Relaxed structures from a DFT study of interstitial Na at the antiphase boundary on (110) in SiC (F-43m)

They can include metastable forms and reference structures, such as a clean host or a free molecule. Learned potentials proposed many of the starting structures, and made any amorphous part.

A guest at one site (C176NaSi176, charge +1), relaxed in r2SCAN:
353
Lattice="6.1609 -8.7129 0 6.1609 8.7129 0 0 0 34.0665" pbc="T T T"
Si 4.621 -6.328 0.683
Si 7.701 -6.327 0.686
C 6.161 -5.239 0.687
Si 1.54 -1.972 0.688
Si 4.621 -1.972 0.688
Si 7.701 -1.971 0.683
Si 10.781 -1.971 0.683
C 3.08 -0.884 0.696
C 6.161 -0.883 0.686
C 9.241 -0.882 0.684
Si 4.621 2.386 0.686
Si 7.701 2.385 0.683
C 3.08 3.475 0.685
C 6.16 3.474 0.687
C 9.241 3.473 0.687
C 6.161 7.83 0.686
Si 6.161 -8.503 2.233
Si 3.08 -4.148 2.234
Si 6.161 -4.147 2.233
Si 9.241 -4.147 2.232
C 4.621 -3.061 2.214
C 7.701 -3.06 2.211
Si 3.08 0.209 2.238
Si 6.161 0.209 2.233
Si 9.241 0.209 2.231
C 1.54 1.297 2.213
C 4.62 1.296 2.213
C 7.701 1.296 2.211
C 10.782 1.296 2.211
Si 6.161 4.566 2.233
C 4.621 5.653 2.211
C 7.701 5.652 2.214
Si 4.621 -6.327 3.746
Si 7.701 -6.326 3.747
Si 1.54 -1.971 3.748
Si 4.621 -1.971 3.748
Si 7.701 -1.97 3.746
Si 10.781 -1.97 3.746
Si 4.621 2.386 3.747
Si 7.701 2.386 3.746
C 6.161 -5.241 3.779
C 3.08 -0.885 3.783
C 6.161 -0.884 3.779
C 9.241 -0.884 3.778
C 3.08 3.473 3.779
C 6.161 3.472 3.779
C 9.241 3.472 3.779
C 6.161 7.829 3.779
Si 6.161 -8.5 5.332
Si 3.08 -4.144 5.332
Si 6.161 -4.144 5.332
Si 9.241 -4.143 5.331
C 4.621 -3.063 5.256
C 7.701 -3.063 5.254
Si 3.08 0.213 5.334
Si 6.161 0.213 5.332
Si 9.241 0.213 5.331
C 1.54 1.294 5.255
C 4.621 1.294 5.255
C 7.701 1.293 5.255
C 10.782 1.293 5.255
Si 6.161 4.569 5.332
C 7.701 5.649 5.256
C 4.621 5.65 5.254
Si 4.621 -6.337 6.779
Si 7.701 -6.337 6.779
Si 1.54 -1.981 6.779
Si 4.621 -1.981 6.779
Si 7.701 -1.981 6.778
Si 10.782 -1.981 6.778
Si 4.621 2.376 6.779
Si 7.701 2.376 6.779
C 6.161 -5.244 6.908
C 3.081 -0.888 6.909
C 6.161 -0.888 6.908
C 9.241 -0.888 6.907
C 3.081 3.469 6.907
C 6.161 3.469 6.908
C 9.242 3.469 6.908
C 6.161 7.825 6.908
C 6.161 -4.557 8.392
C 3.081 -0.2 8.393
C 6.161 -0.2 8.392
C 9.242 -0.2 8.392
C 3.081 4.157 8.392
C 6.161 4.156 8.392
C 9.242 4.156 8.392
C 6.161 8.513 8.392
Si 4.621 -3.464 8.523
Si 7.701 -3.464 8.522
Si 1.541 0.893 8.522
Si 4.621 0.893 8.522
Si 7.701 0.893 8.522
Si 10.782 0.893 8.522
Si 4.621 5.249 8.522
Si 7.701 5.249 8.523
Si 6.161 -5.657 9.969
C 4.621 -2.381 10.045
C 7.702 -2.381 10.045
Si 3.081 -1.301 9.969
Si 6.161 -1.301 9.969
Si 9.242 -1.3 9.97
C 1.541 1.975 10.045
C 4.621 1.975 10.045
C 7.702 1.975 10.045
C 10.782 1.975 10.045
Si 3.081 3.056 9.969
Si 6.161 3.056 9.969
Si 9.242 3.056 9.97
C 4.621 6.332 10.045
C 7.702 6.332 10.045
Si 6.161 7.412 9.969
C 6.161 -4.56 11.521
C 3.081 -0.203 11.52
C 6.161 -0.203 11.521
C 9.242 -0.203 11.521
C 3.081 4.153 11.52
C 6.161 4.153 11.521
C 9.242 4.153 11.521
C 6.161 8.509 11.521
Si 4.621 -3.474 11.555
Si 7.702 -3.474 11.554
Si 1.541 0.883 11.554
Si 4.621 0.883 11.554
Si 7.702 0.883 11.555
Si 10.782 0.883 11.555
Si 4.621 5.239 11.554
Si 7.702 5.239 11.555
Si 6.161 -5.653 13.068
C 4.621 -2.384 13.088
C 7.702 -2.384 13.088
Si 3.081 -1.297 13.067
Si 6.162 -1.297 13.068
Si 9.242 -1.297 13.069
C 1.541 1.973 13.087
C 4.621 1.973 13.087
C 7.702 1.972 13.089
C 10.782 1.972 13.089
Si 3.081 3.059 13.067
Si 6.162 3.059 13.068
Si 9.242 3.059 13.069
C 4.621 6.329 13.088
C 7.702 6.329 13.088
Si 6.162 7.416 13.068
C 6.162 -4.561 14.613
Si 4.621 -3.473 14.616
Si 7.702 -3.473 14.616
C 3.081 -0.205 14.612
C 6.162 -0.205 14.613
C 9.242 -0.205 14.614
Si 1.541 0.884 14.614
Si 4.622 0.884 14.614
Si 7.702 0.884 14.617
Si 10.782 0.884 14.617
C 3.081 4.151 14.612
C 6.162 4.152 14.613
C 9.242 4.151 14.614
Si 4.621 5.24 14.616
Si 7.702 5.24 14.616
C 6.162 8.508 14.613
Si 3.081 -1.296 16.148
Si 3.081 3.06 16.149
Si 6.161 -5.652 16.15
C 4.621 -2.384 16.155
C 7.702 -2.384 16.156
Si 6.162 -1.296 16.15
Si 9.242 -1.296 16.152
C 1.541 1.973 16.153
C 4.622 1.973 16.153
C 7.702 1.973 16.157
C 10.782 1.973 16.157
Si 6.162 3.061 16.15
Si 9.242 3.061 16.152
C 4.621 6.329 16.156
C 7.702 6.329 16.155
Si 6.161 7.417 16.15
C 6.161 -4.56 17.698
Si 4.621 -3.472 17.685
Si 7.702 -3.473 17.685
C 3.081 -0.204 17.693
C 6.163 -0.205 17.698
C 9.242 -0.205 17.701
Si 1.54 0.884 17.68
Si 4.623 0.883 17.68
Si 7.702 0.884 17.688
Si 10.782 0.884 17.688
C 3.081 4.151 17.696
C 6.162 4.152 17.698
C 9.242 4.152 17.7
Si 4.621 5.24 17.685
Si 7.702 5.241 17.685
C 6.161 8.508 17.698
Si 6.16 -5.652 19.233
C 4.621 -2.382 19.223
C 7.703 -2.385 19.225
Si 3.081 -1.296 19.226
Si 6.164 -1.298 19.233
Si 9.242 -1.296 19.237
C 1.539 1.973 19.215
C 4.623 1.973 19.215
C 7.702 1.973 19.227
C 10.782 1.973 19.227
Si 3.081 3.057 19.229
Si 6.163 3.061 19.233
Si 9.242 3.061 19.237
C 4.62 6.328 19.225
C 7.702 6.331 19.223
Si 6.16 7.415 19.233
Si 4.62 -3.47 20.749
Si 7.705 -3.476 20.748
Si 1.537 0.882 20.732
Si 4.625 0.882 20.732
Si 4.618 5.237 20.748
Si 7.703 5.243 20.749
C 6.159 -4.555 20.791
C 3.081 -0.198 20.782
C 6.165 -0.204 20.792
C 9.242 -0.202 20.797
Si 7.704 0.885 20.754
Si 10.78 0.885 20.754
C 3.081 4.146 20.789
C 6.165 4.158 20.791
C 9.242 4.155 20.796
C 6.159 8.509 20.792
C 1.527 1.985 22.242
C 4.635 1.985 22.242
Si 6.149 -5.644 22.333
C 4.621 -2.378 22.268
C 7.708 -2.388 22.266
Si 3.081 -1.306 22.313
Si 6.174 -1.313 22.329
Si 9.242 -1.299 22.341
C 7.705 1.977 22.276
C 10.779 1.977 22.276
Si 3.081 3.058 22.337
Si 6.174 3.069 22.333
Si 9.242 3.063 22.345
C 4.615 6.324 22.266
C 7.702 6.335 22.268
Si 6.149 7.4 22.329
Si 1.427 0.893 23.718
Si 4.735 0.893 23.719
Si 4.617 -3.451 23.791
Si 7.705 -3.453 23.794
Si 7.717 0.897 23.798
Si 10.767 0.897 23.798
Si 4.617 5.26 23.794
Si 7.706 5.262 23.791
C 6.153 -4.537 23.921
C 3.081 -0.217 23.881
C 6.202 -0.227 23.918
C 9.242 -0.2 23.936
C 3.081 4.158 23.926
C 6.169 4.176 23.921
C 9.242 4.165 23.934
C 6.121 8.486 23.918
C 6.073 -5.16 25.436
C 6.165 -0.887 25.42
C 9.242 -0.884 25.425
Na 3.081 1.193 25.368
C 3.081 3.473 25.412
C 9.242 3.486 25.428
C 6.25 3.553 25.436
C 6.158 7.826 25.42
C 3.081 -0.964 25.453
Si 4.593 -6.33 25.557
Si 7.523 -6.23 25.562
Si 1.526 -1.997 25.557
Si 4.636 -1.997 25.557
Si 7.705 -1.981 25.554
Si 10.778 -1.981 25.554
Si 7.73 2.383 25.557
Si 4.799 2.483 25.562
Si 6.151 -8.505 27.014
Si 3.081 -4.135 27.024
Si 6.142 -4.108 27.04
Si 9.242 -4.141 27.011
Si 6.171 0.208 27.014
Si 9.242 0.213 27.011
Si 6.18 4.605 27.04
C 7.7 -3.057 27.084
C 4.612 -3.041 27.107
C 1.532 1.293 27.09
C 4.629 1.293 27.09
C 7.704 1.302 27.081
C 10.779 1.302 27.081
C 4.622 5.656 27.084
C 7.71 5.672 27.107
Si 3.081 0.112 27.219
Si 4.619 -6.325 28.606
Si 7.699 -6.323 28.613
C 6.159 -5.235 28.566
Si 1.522 -1.987 28.641
Si 4.639 -1.986 28.641
Si 7.706 -1.97 28.607
Si 10.777 -1.97 28.607
C 6.163 -0.883 28.57
C 9.241 -0.879 28.563
Si 4.623 2.39 28.613
Si 7.703 2.388 28.606
C 3.081 3.473 28.561
C 6.163 3.478 28.566
C 9.241 3.477 28.567
C 6.159 7.83 28.57
C 3.08 -0.929 28.682
Si 6.158 -8.502 30.13
Si 3.08 -4.153 30.133
Si 6.166 -4.151 30.135
Si 9.241 -4.147 30.125
C 7.702 -3.059 30.135
Si 6.164 0.211 30.13
Si 9.241 0.211 30.124
C 1.54 1.299 30.143
C 4.621 1.299 30.143
C 7.701 1.3 30.135
C 10.782 1.3 30.135
Si 6.156 4.561 30.135
C 4.619 5.653 30.135
C 4.626 -3.07 30.155
Si 3.08 0.219 30.187
C 7.696 5.643 30.155
Si 4.621 -6.329 31.678
Si 7.701 -6.326 31.685
C 6.162 -5.241 31.669
Si 1.537 -1.974 31.69
Si 4.623 -1.973 31.69
Si 7.702 -1.971 31.676
Si 10.78 -1.971 31.676
C 3.08 -0.886 31.694
C 6.161 -0.882 31.665
C 9.241 -0.881 31.662
Si 4.621 2.387 31.685
Si 7.701 2.384 31.678
C 3.08 3.475 31.664
C 6.159 3.472 31.669
C 9.241 3.472 31.668
C 6.16 7.831 31.665
Si 6.161 -8.505 33.216
Si 3.08 -4.15 33.218
Si 6.162 -4.149 33.217
Si 9.241 -4.147 33.214
C 4.621 -3.062 33.215
C 7.701 -3.059 33.207
Si 3.08 0.208 33.233
Si 6.161 0.208 33.216
Si 9.241 0.208 33.213
C 1.54 1.296 33.213
C 4.62 1.296 33.213
C 7.701 1.296 33.208
C 10.782 1.296 33.208
Si 6.16 4.564 33.217
C 4.62 5.654 33.207
C 7.7 5.651 33.215

A guest at one site (C176NaSi176, charge +1), relaxed in r2SCAN:
353
Lattice="6.1609 -8.7129 0 6.1609 8.7129 0 0 0 34.0665" pbc="T T T"
Si 7.604 -6.332 0.564
Si 7.699 -1.966 0.644
Si 10.784 -1.966 0.644
Si 4.718 2.381 0.564
C 3.081 3.531 0.586
Si 4.603 -6.335 0.662
C 6.129 -5.223 0.66
Si 1.53 -1.99 0.654
Si 4.632 -1.99 0.654
C 3.081 -0.916 0.652
C 6.165 -0.889 0.66
C 9.242 -0.884 0.669
Si 7.719 2.378 0.662
C 6.194 3.489 0.66
C 9.242 3.477 0.673
C 6.158 7.823 0.66
Si 6.118 -8.539 2.222
Si 3.081 -4.152 2.223
Si 6.156 -4.148 2.223
Si 9.242 -4.003 2.22
C 4.622 -3.061 2.206
C 7.678 -3.026 2.206
Si 3.081 0.067 2.224
Si 6.205 0.174 2.222
Si 9.242 0.202 2.222
C 1.463 1.24 2.207
C 4.698 1.24 2.207
C 7.714 1.294 2.206
C 10.77 1.294 2.206
Na 3.081 2.397 2.218
Si 6.166 4.564 2.223
C 4.644 5.687 2.206
C 7.7 5.652 2.206
Si 4.602 -6.335 3.748
Si 7.72 2.378 3.748
C 6.127 -5.225 3.795
Si 1.529 -1.989 3.757
Si 4.632 -1.989 3.757
Si 7.698 -1.964 3.766
Si 10.785 -1.964 3.766
C 3.081 -0.917 3.803
C 6.164 -0.891 3.793
C 9.242 -0.885 3.783
C 6.195 3.488 3.795
C 9.242 3.475 3.78
C 6.158 7.822 3.793
Si 7.6 -6.333 3.852
Si 4.722 2.38 3.852
C 3.081 3.518 3.869
Si 3.081 -4.148 5.345
C 4.619 -3.063 5.273
C 7.696 -3.056 5.276
Si 9.242 0.209 5.345
C 1.528 1.274 5.306
C 4.633 1.274 5.306
C 7.703 1.292 5.263
C 10.78 1.292 5.263
C 7.703 5.649 5.273
C 4.626 5.657 5.276
Si 6.148 -8.517 5.358
Si 6.154 -4.135 5.361
Si 9.242 -4.118 5.393
Si 3.081 0.203 5.353
Si 6.175 0.196 5.358
Si 6.169 4.578 5.361
Si 4.619 -6.341 6.796
Si 7.7 -6.335 6.825
Si 1.541 -1.983 6.802
Si 4.62 -1.983 6.802
Si 7.702 -1.981 6.807
Si 10.782 -1.981 6.807
Si 4.622 2.378 6.825
Si 7.703 2.372 6.796
C 6.16 -5.244 6.926
C 3.081 -0.887 6.925
C 6.164 -0.892 6.932
C 9.242 -0.886 6.923
C 3.081 3.474 6.944
C 6.163 3.469 6.926
C 9.242 3.467 6.92
C 6.159 7.821 6.932
C 6.161 -4.555 8.411
C 3.081 -0.2 8.411
C 6.161 -0.199 8.412
C 9.242 -0.199 8.408
C 3.081 4.155 8.427
C 6.161 4.157 8.411
C 9.242 4.155 8.406
C 6.161 8.514 8.412
Si 4.62 -3.465 8.546
Si 7.701 0.893 8.545
Si 10.782 0.893 8.545
Si 7.702 5.248 8.546
Si 7.703 -3.464 8.552
Si 1.541 0.891 8.556
Si 4.621 0.891 8.556
Si 4.62 5.248 8.552
Si 6.161 -5.657 9.996
Si 3.081 -1.301 9.995
Si 6.161 -1.3 9.996
Si 9.242 -1.299 9.994
Si 3.081 3.055 10.004
Si 6.161 3.056 9.996
Si 9.242 3.056 9.992
Si 6.161 7.413 9.996
C 4.621 -2.382 10.062
C 7.701 -2.38 10.065
C 1.54 1.975 10.07
C 4.621 1.975 10.07
C 7.701 1.975 10.061
C 10.782 1.975 10.061
C 4.621 6.333 10.065
C 7.701 6.331 10.062
C 6.161 -4.559 11.539
C 3.081 -0.203 11.539
C 6.161 -0.203 11.54
C 9.242 -0.202 11.538
C 3.081 4.154 11.544
C 6.161 4.154 11.539
C 9.242 4.153 11.537
C 6.161 8.51 11.54
Si 4.621 -3.473 11.579
Si 7.701 -3.473 11.581
Si 1.54 0.882 11.584
Si 4.621 0.882 11.584
Si 7.701 0.883 11.579
Si 10.782 0.883 11.579
Si 4.621 5.24 11.581
Si 7.701 5.239 11.579
Si 6.161 -5.653 13.094
C 4.621 -2.384 13.105
C 7.701 -2.383 13.107
Si 3.081 -1.297 13.094
Si 6.161 -1.297 13.094
Si 9.242 -1.296 13.093
C 1.541 1.973 13.108
C 4.621 1.973 13.108
C 7.701 1.973 13.105
C 10.782 1.973 13.105
Si 3.081 3.06 13.097
Si 6.161 3.06 13.094
Si 9.242 3.06 13.092
C 4.621 6.33 13.107
C 7.701 6.329 13.105
Si 6.161 7.416 13.094
C 6.161 -4.561 14.631
Si 4.621 -3.473 14.641
Si 7.701 -3.472 14.642
C 3.081 -0.205 14.631
C 6.161 -0.204 14.631
C 9.242 -0.204 14.631
Si 1.54 0.884 14.642
Si 4.621 0.884 14.642
Si 7.701 0.884 14.64
Si 10.782 0.884 14.64
C 3.081 4.152 14.633
C 6.161 4.152 14.631
C 9.242 4.152 14.63
Si 4.621 5.241 14.642
Si 7.701 5.24 14.641
C 6.161 8.508 14.631
Si 6.161 -5.652 16.175
C 4.621 -2.383 16.173
C 7.701 -2.383 16.173
Si 3.081 -1.296 16.175
Si 6.161 -1.296 16.175
Si 9.242 -1.295 16.175
C 1.54 1.973 16.173
C 4.621 1.973 16.173
C 7.701 1.973 16.172
C 10.782 1.973 16.172
Si 3.081 3.061 16.176
Si 6.161 3.061 16.175
Si 9.242 3.061 16.174
C 4.621 6.33 16.173
C 7.701 6.33 16.173
Si 6.161 7.417 16.175
C 6.161 -4.561 17.714
Si 4.621 -3.472 17.709
Si 7.701 -3.472 17.709
C 3.081 -0.204 17.715
C 6.161 -0.204 17.715
C 9.242 -0.204 17.714
Si 1.54 0.884 17.709
Si 4.621 0.884 17.709
Si 7.701 0.884 17.708
Si 10.782 0.884 17.708
C 3.081 4.152 17.715
C 6.161 4.152 17.714
C 9.242 4.152 17.714
Si 4.621 5.241 17.709
Si 7.701 5.241 17.709
C 6.161 8.509 17.715
C 4.621 -2.383 19.239
C 7.701 -2.383 19.239
C 1.54 1.973 19.239
C 4.621 1.973 19.239
C 7.701 1.973 19.239
C 10.782 1.973 19.239
C 4.621 6.33 19.239
C 7.701 6.33 19.239
Si 6.161 -5.653 19.256
Si 3.081 -1.297 19.256
Si 6.161 -1.296 19.256
Si 9.242 -1.296 19.256
Si 3.081 3.06 19.256
Si 6.161 3.06 19.256
Si 9.242 3.06 19.256
Si 6.161 7.416 19.256
C 6.161 -4.559 20.806
Si 4.621 -3.473 20.769
Si 7.701 -3.473 20.769
C 3.081 -0.203 20.806
C 6.161 -0.202 20.806
C 9.242 -0.202 20.806
Si 1.54 0.883 20.769
Si 4.621 0.883 20.769
Si 7.701 0.884 20.769
Si 10.782 0.884 20.769
C 3.081 4.154 20.806
C 6.161 4.154 20.806
C 9.242 4.154 20.806
Si 4.621 5.24 20.769
Si 7.701 5.24 20.769
C 6.161 8.51 20.806
C 4.621 -2.38 22.281
C 7.701 -2.38 22.281
C 1.54 1.976 22.28
C 4.621 1.976 22.28
C 7.701 1.976 22.282
C 10.782 1.976 22.282
C 4.621 6.333 22.281
C 7.701 6.332 22.281
Si 6.161 -5.656 22.354
Si 3.081 -1.3 22.354
Si 6.161 -1.3 22.353
Si 9.242 -1.299 22.354
Si 3.081 3.057 22.352
Si 6.161 3.057 22.354
Si 9.242 3.057 22.354
Si 6.161 7.413 22.353
Si 4.621 -3.463 23.801
Si 7.701 -3.463 23.8
Si 1.54 0.893 23.799
Si 4.621 0.893 23.799
Si 7.701 0.893 23.801
Si 10.782 0.893 23.801
Si 4.621 5.25 23.8
Si 7.701 5.249 23.801
C 6.161 -4.555 23.933
C 3.081 -0.199 23.933
C 6.161 -0.199 23.933
C 9.242 -0.199 23.934
C 3.081 4.158 23.931
C 6.161 4.157 23.933
C 9.242 4.157 23.934
C 6.161 8.514 23.933
C 6.161 -5.243 25.417
C 3.081 -0.888 25.417
C 6.161 -0.887 25.417
C 9.242 -0.886 25.418
C 3.081 3.47 25.414
C 6.161 3.47 25.417
C 9.242 3.469 25.419
C 6.161 7.826 25.417
Si 4.621 -6.337 25.545
Si 7.701 -6.337 25.541
Si 1.54 -1.981 25.544
Si 4.621 -1.981 25.544
Si 7.701 -1.98 25.543
Si 10.782 -1.98 25.543
Si 4.621 2.376 25.541
Si 7.701 2.376 25.545
Si 6.161 -8.5 26.989
Si 3.081 -4.144 26.992
Si 6.161 -4.143 26.99
Si 9.242 -4.142 26.985
Si 3.081 0.213 26.989
Si 6.161 0.213 26.989
Si 9.242 0.214 26.991
Si 6.161 4.57 26.99
C 4.621 -3.063 27.071
C 7.701 -3.062 27.068
C 1.54 1.293 27.066
C 4.621 1.293 27.066
C 7.701 1.294 27.071
C 10.782 1.294 27.071
C 7.701 5.65 27.071
C 4.621 5.651 27.068
C 6.161 -5.24 28.545
C 3.081 -0.885 28.545
C 6.161 -0.884 28.545
C 9.242 -0.883 28.547
C 3.081 3.472 28.536
C 6.161 3.473 28.545
C 9.242 3.472 28.549
C 6.161 7.829 28.545
Si 4.621 -6.326 28.578
Si 7.701 -6.326 28.568
Si 1.54 -1.971 28.576
Si 4.621 -1.971 28.576
Si 7.701 -1.969 28.574
Si 10.782 -1.969 28.574
Si 4.621 2.387 28.568
Si 7.702 2.386 28.578
Si 6.161 -8.503 30.087
Si 3.081 -4.148 30.094
Si 6.161 -4.146 30.088
Si 9.242 -4.147 30.075
C 4.62 -3.06 30.115
C 7.702 -3.06 30.11
Si 3.081 0.209 30.086
Si 6.162 0.21 30.087
Si 9.242 0.21 30.092
C 1.541 1.295 30.103
C 4.621 1.295 30.103
C 7.701 1.297 30.116
C 10.782 1.297 30.116
Si 6.162 4.566 30.088
C 4.621 5.652 30.11
C 7.702 5.653 30.115
Si 4.62 -6.33 31.644
Si 7.7 -6.327 31.618
C 6.161 -5.24 31.639
Si 1.541 -1.971 31.64
Si 4.62 -1.971 31.64
Si 7.7 -1.968 31.633
Si 10.784 -1.968 31.633
C 3.081 -0.881 31.64
C 6.162 -0.884 31.634
C 9.242 -0.882 31.641
Si 4.622 2.386 31.618
Si 7.703 2.383 31.644
C 3.081 3.473 31.62
C 6.161 3.473 31.639
C 9.242 3.473 31.645
C 6.161 7.829 31.634
Si 9.242 -4.121 33.131
Si 6.149 -8.519 33.172
Si 3.081 -4.152 33.183
Si 6.154 -4.14 33.168
C 4.619 -3.06 33.182
C 7.696 -3.052 33.176
Si 3.081 0.2 33.178
Si 6.173 0.194 33.172
Si 9.242 0.205 33.182
C 1.529 1.281 33.153
C 4.632 1.281 33.153
C 7.703 1.295 33.191
C 10.78 1.295 33.191
Si 6.168 4.573 33.168
C 4.627 5.661 33.176
C 7.703 5.653 33.182
